Relaxed structures from a DFT study of As on C's site next to interstitial H in C (Fd-3m)

They can include metastable forms and reference structures, such as a clean host or a free molecule. Learned potentials proposed many of the starting structures, and made any amorphous part.

A periodic cell (AsC511H), relaxed in r2SCAN:
513
Lattice="0 0 14.239 0 -14.239 0 14.239 0 0" pbc="T T T"
C -0.001 0.001 -0.001
C 6.232 -8.051 0.846
C 8.051 -6.232 0.846
C 0.888 -13.349 0.888
C 4.449 -13.348 0.888
C 8.012 -13.348 0.887
C 11.57 -13.349 0.888
C 2.667 -11.572 0.888
C 6.23 -11.574 0.885
C 9.793 -11.573 0.886
C 13.349 -11.571 0.888
C 0.888 -9.792 0.888
C 4.449 -9.798 0.883
C 8.015 -9.802 0.879
C 11.572 -9.793 0.886
C 2.667 -8.012 0.887
C 9.802 -8.015 0.879
C 13.348 -8.012 0.887
C 0.883 -6.231 0.885
C 4.45 -6.234 0.87
C 11.573 -6.23 0.885
C 2.647 -4.452 0.867
C 6.234 -4.45 0.87
C 9.798 -4.449 0.883
C 13.348 -4.449 0.888
C 0.885 -2.667 0.887
C 8.012 -2.667 0.887
C 11.572 -2.667 0.888
C 4.452 -2.647 0.867
C 2.667 -0.885 0.887
C 6.231 -0.883 0.885
C 9.792 -0.888 0.888
C 13.348 -0.888 0.888
C 5.355 -7.168 1.712
C 7.168 -5.355 1.712
C 3.529 -5.332 1.749
C 5.332 -3.529 1.749
C 1.777 -14.236 1.779
C 5.34 -14.235 1.778
C 8.903 -14.235 1.778
C 3.558 -12.46 1.778
C 7.121 -12.46 1.777
C 10.682 -12.46 1.778
C 14.238 -12.46 1.779
C 1.776 -10.684 1.778
C 5.339 -10.686 1.774
C 8.905 -10.686 1.775
C 12.46 -10.682 1.778
C 3.556 -8.907 1.776
C 7.129 -8.921 1.762
C 10.686 -8.905 1.775
C 14.235 -8.903 1.778
C 1.77 -7.123 1.776
C 8.921 -7.129 1.762
C 12.46 -7.121 1.777
C 10.686 -5.339 1.775
C 14.235 -5.34 1.778
C 1.769 -3.556 1.776
C 8.907 -3.556 1.776
C 12.46 -3.558 1.778
C 3.556 -1.77 1.776
C 7.123 -1.771 1.776
C 10.684 -1.776 1.778
C 14.236 -1.777 1.779
C 12.46 0.001 1.779
C 6.367 -6.367 2.464
C 8.05 -8.05 2.647
C 4.346 -4.346 2.566
C 2.667 -13.348 2.669
C 6.231 -13.347 2.669
C 9.793 -13.346 2.669
C 13.348 -13.348 2.669
C 0.886 -11.572 2.669
C 4.448 -11.572 2.668
C 8.012 -11.572 2.667
C 11.572 -11.572 2.668
C 2.662 -9.798 2.669
C 6.231 -9.8 2.662
C 9.801 -9.801 2.667
C 13.346 -9.793 2.669
C 0.88 -8.016 2.669
C 4.446 -8.026 2.667
C 11.572 -8.012 2.667
C 2.649 -6.234 2.67
C 9.8 -6.231 2.662
C 13.347 -6.231 2.669
C 0.882 -4.448 2.668
C 8.026 -4.446 2.667
C 11.572 -4.448 2.668
C 9.798 -2.662 2.669
C 13.348 -2.667 2.669
C 2.647 -2.647 2.672
C 6.234 -2.65 2.67
C 0.883 -0.883 2.67
C 4.448 -0.882 2.668
C 8.016 -0.88 2.669
C 11.572 -0.886 2.669
C 7.169 -7.17 3.514
C 3.557 -14.235 3.56
C 7.123 -14.232 3.56
C 10.687 -14.231 3.56
C 14.235 -14.235 3.56
C 1.776 -12.461 3.56
C 5.339 -12.459 3.559
C 8.902 -12.458 3.559
C 12.46 -12.46 3.559
C 3.554 -10.686 3.56
C 7.121 -10.684 3.557
C 10.685 -10.685 3.557
C 14.231 -10.687 3.56
C 1.755 -8.923 3.562
C 5.335 -8.917 3.555
C 8.918 -8.918 3.551
C 12.458 -8.902 3.559
C 3.491 -7.169 3.575
C 10.684 -7.121 3.557
C 14.232 -7.123 3.56
As 5.405 -5.405 3.625
C 1.766 -5.341 3.561
C 8.917 -5.335 3.555
C 12.459 -5.339 3.559
C 10.686 -3.554 3.56
C 14.235 -3.558 3.56
C 3.529 -3.529 3.553
C 7.169 -3.491 3.575
C 1.767 -1.767 3.56
C 5.34 -1.766 3.561
C 8.923 -1.755 3.562
C 12.461 -1.776 3.56
C 11.573 -13.345 4.45
C 6.229 -11.57 4.45
C 9.792 -11.57 4.449
C 13.345 -11.573 4.45
C 8.013 -9.796 4.446
C 11.57 -9.792 4.449
C 6.222 -8.042 4.442
C 9.795 -8.014 4.446
C 8.042 -6.222 4.442
C 11.57 -6.229 4.45
C 0.887 -13.348 4.45
C 4.448 -13.347 4.451
C 8.012 -13.344 4.45
C 2.665 -11.574 4.451
C 0.874 -9.804 4.451
C 4.441 -9.8 4.451
C 2.625 -8.051 4.452
C 13.344 -8.013 4.45
C 0.879 -6.233 4.454
H 6.23 -6.23 4.451
C 2.649 -4.45 4.455
C 9.8 -4.442 4.451
C 13.347 -4.448 4.451
C 0.883 -2.665 4.451
C 11.573 -2.665 4.451
C 4.45 -2.65 4.455
C 8.051 -2.625 4.452
C 2.665 -0.883 4.451
C 6.233 -0.879 4.454
C 9.804 -0.874 4.451
C 13.348 -0.887 4.45
C 4.243 -6.367 4.587
C 6.367 -4.243 4.587
C 1.777 -14.236 5.342
C 5.34 -14.232 5.343
C 8.906 -14.23 5.342
C 12.46 -14.236 5.341
C 3.557 -12.46 5.341
C 7.12 -12.457 5.341
C 10.681 -12.457 5.34
C 14.236 -12.461 5.341
C 1.77 -10.688 5.342
C 5.336 -10.684 5.341
C 8.901 -10.681 5.339
C 12.457 -10.681 5.34
C 3.542 -8.921 5.349
C 7.117 -8.908 5.337
C 10.681 -8.901 5.339
C 14.229 -8.906 5.342
C 8.908 -7.117 5.337
C 12.457 -7.12 5.341
C 10.684 -5.336 5.341
C 14.232 -5.34 5.343
C 1.77 -3.556 5.343
C 12.46 -3.557 5.341
C 8.921 -3.542 5.349
C 3.556 -1.771 5.343
C 10.688 -1.771 5.342
C 14.236 -1.777 5.342
C 5.294 -7.17 5.39
C 1.756 -7.131 5.351
C 3.491 -5.355 5.389
C 7.17 -5.294 5.39
C 5.355 -3.491 5.389
C 7.13 -1.756 5.351
C 2.667 -13.348 6.232
C 6.23 -13.344 6.233
C 9.792 -13.344 6.232
C 13.348 -13.348 6.231
C 0.885 -11.573 6.232
C 4.447 -11.572 6.232
C 8.01 -11.568 6.23
C 11.568 -11.568 6.23
C 2.658 -9.802 6.235
C 6.226 -9.796 6.234
C 9.788 -9.788 6.228
C 13.344 -9.793 6.232
C 0.876 -8.016 6.236
C 8.006 -8.006 6.226
C 11.568 -8.01 6.23
C 9.795 -6.226 6.234
C 13.344 -6.23 6.233
C 0.88 -4.449 6.237
C 4.446 -4.446 6.246
C 11.572 -4.447 6.232
C 2.667 -2.667 6.232
C 9.802 -2.658 6.235
C 13.348 -2.667 6.232
C 0.888 -0.888 6.231
C 4.449 -0.88 6.237
C 8.016 -0.876 6.236
C 11.573 -0.885 6.232
C 4.427 -8.051 6.271
C 2.625 -6.232 6.271
C 6.222 -6.222 6.262
C 8.05 -4.427 6.271
C 6.232 -2.625 6.271
C 3.557 -14.235 7.123
C 7.122 -14.23 7.126
C 10.681 -14.235 7.122
C 1.776 -12.46 7.122
C 5.338 -12.458 7.122
C 8.901 -12.456 7.121
C 12.458 -12.458 7.121
C 3.555 -10.686 7.125
C 7.118 -10.681 7.121
C 10.678 -10.678 7.12
C 14.235 -10.682 7.122
C 1.771 -8.905 7.125
C 5.331 -8.918 7.138
C 8.897 -8.897 7.117
C 12.456 -8.901 7.121
C 3.542 -7.129 7.142
C 7.117 -7.117 7.128
C 10.681 -7.118 7.121
C 14.229 -7.122 7.126
C 1.755 -5.342 7.143
C 5.335 -5.335 7.137
C 8.918 -5.331 7.138
C 12.458 -5.338 7.122
C 3.556 -3.556 7.127
C 10.686 -3.555 7.125
C 14.235 -3.557 7.123
C 7.129 -3.542 7.142
C 1.778 -1.778 7.122
C 5.342 -1.755 7.143
C 8.905 -1.771 7.125
C 12.46 -1.776 7.122
C -0.001 0.001 7.121
C 0.888 -13.349 8.011
C 4.448 -13.346 8.013
C 8.011 -13.344 8.013
C 11.57 -13.347 8.011
C 2.666 -11.573 8.013
C 6.229 -11.57 8.012
C 9.789 -11.567 8.01
C 13.347 -11.57 8.011
C 0.885 -9.793 8.013
C 4.446 -9.801 8.022
C 8.008 -9.788 8.009
C 11.567 -9.789 8.01
C 2.658 -8.015 8.022
C 6.226 -8.014 8.016
C 9.788 -8.008 8.009
C 13.344 -8.011 8.013
C 0.874 -6.23 8.024
C 4.442 -6.231 8.02
C 8.014 -6.226 8.016
C 11.57 -6.229 8.012
C 2.662 -4.449 8.018
C 6.231 -4.442 8.02
C 9.801 -4.446 8.022
C 13.346 -4.448 8.013
C 0.888 -2.668 8.012
C 4.449 -2.662 8.018
C 8.015 -2.659 8.022
C 11.572 -2.666 8.013
C 2.668 -0.888 8.012
C 6.23 -0.874 8.024
C 9.793 -0.885 8.013
C 13.349 -0.888 8.011
C 5.34 -14.231 8.907
C 8.901 -14.235 8.902
C 12.459 -14.237 8.901
C 3.557 -12.46 8.902
C 7.12 -12.457 8.902
C 10.679 -12.457 8.9
C 14.237 -12.459 8.901
C 1.776 -10.682 8.902
C 5.337 -10.685 8.906
C 8.899 -10.678 8.898
C 12.457 -10.68 8.9
C 3.555 -8.905 8.906
C 7.118 -8.901 8.901
C 10.678 -8.899 8.898
C 14.235 -8.901 8.902
C 1.77 -7.122 8.908
C 5.336 -7.121 8.904
C 8.901 -7.118 8.901
C 12.457 -7.12 8.902
C 3.554 -5.339 8.906
C 7.121 -5.336 8.904
C 10.685 -5.337 8.906
C 14.231 -5.34 8.907
C 1.776 -3.558 8.904
C 5.339 -3.554 8.906
C 8.905 -3.555 8.906
C 12.46 -3.557 8.902
C -0.001 -1.778 8.901
C 3.558 -1.777 8.904
C 7.122 -1.771 8.908
C 10.682 -1.776 8.902
C 1.778 0.001 8.901
C 2.668 -13.349 9.791
C 6.229 -13.345 9.793
C 9.791 -13.347 9.79
C 13.348 -13.349 9.79
C 0.888 -11.57 9.791
C 4.448 -11.572 9.793
C 8.01 -11.568 9.789
C 11.569 -11.569 9.789
C 2.666 -9.793 9.793
C 6.229 -9.792 9.79
C 9.789 -9.789 9.787
C 13.347 -9.791 9.79
C 0.885 -8.012 9.794
C 4.447 -8.012 9.792
C 8.01 -8.01 9.789
C 11.568 -8.01 9.789
C 2.665 -6.23 9.794
C 6.229 -6.229 9.791
C 9.792 -6.229 9.79
C 13.345 -6.23 9.793
C 0.886 -4.449 9.793
C 4.448 -4.448 9.792
C 8.012 -4.447 9.792
C 11.572 -4.448 9.793
C 2.667 -2.667 9.792
C 6.23 -2.665 9.794
C 9.793 -2.666 9.793
C 13.349 -2.668 9.791
C 0.889 -0.889 9.79
C 4.449 -0.886 9.793
C 8.012 -0.885 9.794
C 11.57 -0.888 9.791
C 7.121 -14.236 10.681
C 10.68 -14.237 10.68
C 1.778 -12.46 10.68
C 5.339 -12.46 10.68
C 8.9 -12.458 10.679
C 12.459 -12.459 10.679
C 3.557 -10.682 10.68
C 7.12 -10.681 10.677
C 10.679 -10.68 10.678
C 14.237 -10.68 10.68
C 1.776 -8.902 10.681
C 5.338 -8.902 10.678
C 8.901 -8.901 10.676
C 12.458 -8.9 10.679
C 3.557 -7.121 10.68
C 7.12 -7.12 10.677
C 10.681 -7.12 10.677
C 14.236 -7.121 10.681
C 1.776 -5.34 10.681
C 5.339 -5.339 10.679
C 8.902 -5.338 10.678
C 12.46 -5.339 10.68
C 3.558 -3.558 10.68
C 7.121 -3.557 10.68
C 10.682 -3.557 10.68
C 14.238 -3.558 10.68
C 1.778 -1.778 10.68
C 5.339 -1.776 10.681
C 8.902 -1.776 10.681
C 12.46 -1.778 10.68
C -0.001 0.001 10.68
C 3.558 0.001 10.68
C 0.889 -13.349 11.569
C 4.449 -13.348 11.568
C 8.011 -13.348 11.569
C 11.57 -13.349 11.569
C 2.668 -11.571 11.569
C 6.229 -11.573 11.566
C 9.791 -11.57 11.567
C 13.348 -11.57 11.569
C 0.888 -9.791 11.57
C 4.448 -9.793 11.567
C 8.011 -9.793 11.564
C 11.57 -9.791 11.567
C 2.667 -8.012 11.568
C 6.23 -8.013 11.565
C 9.792 -8.011 11.564
C 13.348 -8.011 11.569
C 0.887 -6.23 11.569
C 4.448 -6.231 11.567
C 8.012 -6.23 11.565
C 11.573 -6.23 11.566
C 2.667 -4.449 11.568
C 6.231 -4.448 11.567
C 9.793 -4.448 11.567
C 13.348 -4.449 11.568
C 0.888 -2.668 11.569
C 4.449 -2.667 11.568
C 8.012 -2.667 11.568
C 11.57 -2.668 11.569
C 2.668 -0.888 11.569
C 6.23 -0.887 11.569
C 9.791 -0.888 11.57
C 13.349 -0.889 11.569
C 7.122 -8.906 12.45
C 8.906 -7.122 12.45
C 5.339 -14.235 12.456
C -0.001 -12.46 12.459
C 3.558 -12.46 12.458
C 7.121 -12.461 12.456
C 10.68 -12.459 12.458
C 1.778 -10.681 12.459
C 5.34 -10.687 12.451
C 8.901 -10.682 12.455
C 12.459 -10.68 12.458
C -0.001 -8.901 12.458
C 3.557 -8.903 12.455
C 10.681 -8.901 12.455
C 1.777 -7.121 12.456
C 5.34 -7.123 12.453
C 12.46 -7.121 12.456
C 3.557 -5.34 12.455
C 7.123 -5.34 12.453
C 10.687 -5.34 12.451
C 14.235 -5.339 12.456
C 1.777 -3.559 12.456
C 5.34 -3.558 12.455
C 8.903 -3.557 12.455
C 12.46 -3.558 12.458
C -0.001 -1.779 12.459
C 3.558 -1.777 12.456
C 7.121 -1.777 12.456
C 10.681 -1.778 12.459
C 1.779 0.001 12.459
C 8.901 0.001 12.458
C 12.459 0.001 12.459
C 2.668 -13.349 13.347
C 6.23 -13.348 13.346
C 9.791 -13.349 13.347
C 13.349 -13.349 13.348
C 0.889 -11.57 13.348
C 4.449 -11.572 13.346
C 8.012 -11.573 13.344
C 11.57 -11.57 13.347
C 2.668 -9.792 13.347
C 6.23 -9.804 13.334
C 9.793 -9.793 13.344
C 13.349 -9.791 13.347
C 0.888 -8.011 13.347
C 4.449 -8.016 13.34
C 8.016 -8.016 13.335
C 11.573 -8.012 13.344
C 2.665 -6.231 13.342
C 6.233 -6.233 13.338
C 9.804 -6.23 13.334
C 13.348 -6.23 13.346
C 0.883 -4.45 13.342
C 4.448 -4.448 13.341
C 8.016 -4.449 13.34
C 11.572 -4.449 13.346
C 2.667 -2.667 13.344
C 6.231 -2.665 13.342
C 9.792 -2.668 13.347
C 13.348 -2.668 13.347
C 0.889 -0.889 13.348
C 4.45 -0.883 13.342
C 8.011 -0.888 13.347
C 11.57 -0.889 13.348
C 3.558 -14.236 14.236
C 7.121 -14.236 14.236
C 1.778 -12.46 14.237
C 5.339 -12.461 14.236
C 8.902 -12.46 14.236
C 12.46 -12.46 14.237
C -0.001 -10.681 14.237
C 3.558 -10.684 14.236
C 7.122 -10.688 14.23
C 10.681 -10.682 14.236
C 1.778 -8.902 14.237
C 5.342 -8.923 14.214
C 8.905 -8.905 14.231
C 12.46 -8.902 14.236
C 3.556 -7.123 14.23
C 7.13 -7.131 14.215
C 10.688 -7.122 14.23
C 14.236 -7.121 14.236
C 1.767 -5.339 14.226
C 5.34 -5.341 14.226
C 8.923 -5.342 14.214
C 12.461 -5.34 14.236
C 3.556 -3.556 14.229
C 7.123 -3.556 14.23
C 10.684 -3.558 14.236
C 14.236 -3.559 14.236
C 1.778 -1.778 14.237
C 5.339 -1.767 14.226
C 8.901 -1.778 14.237
C 12.46 -1.778 14.237
C 10.681 0.001 14.237
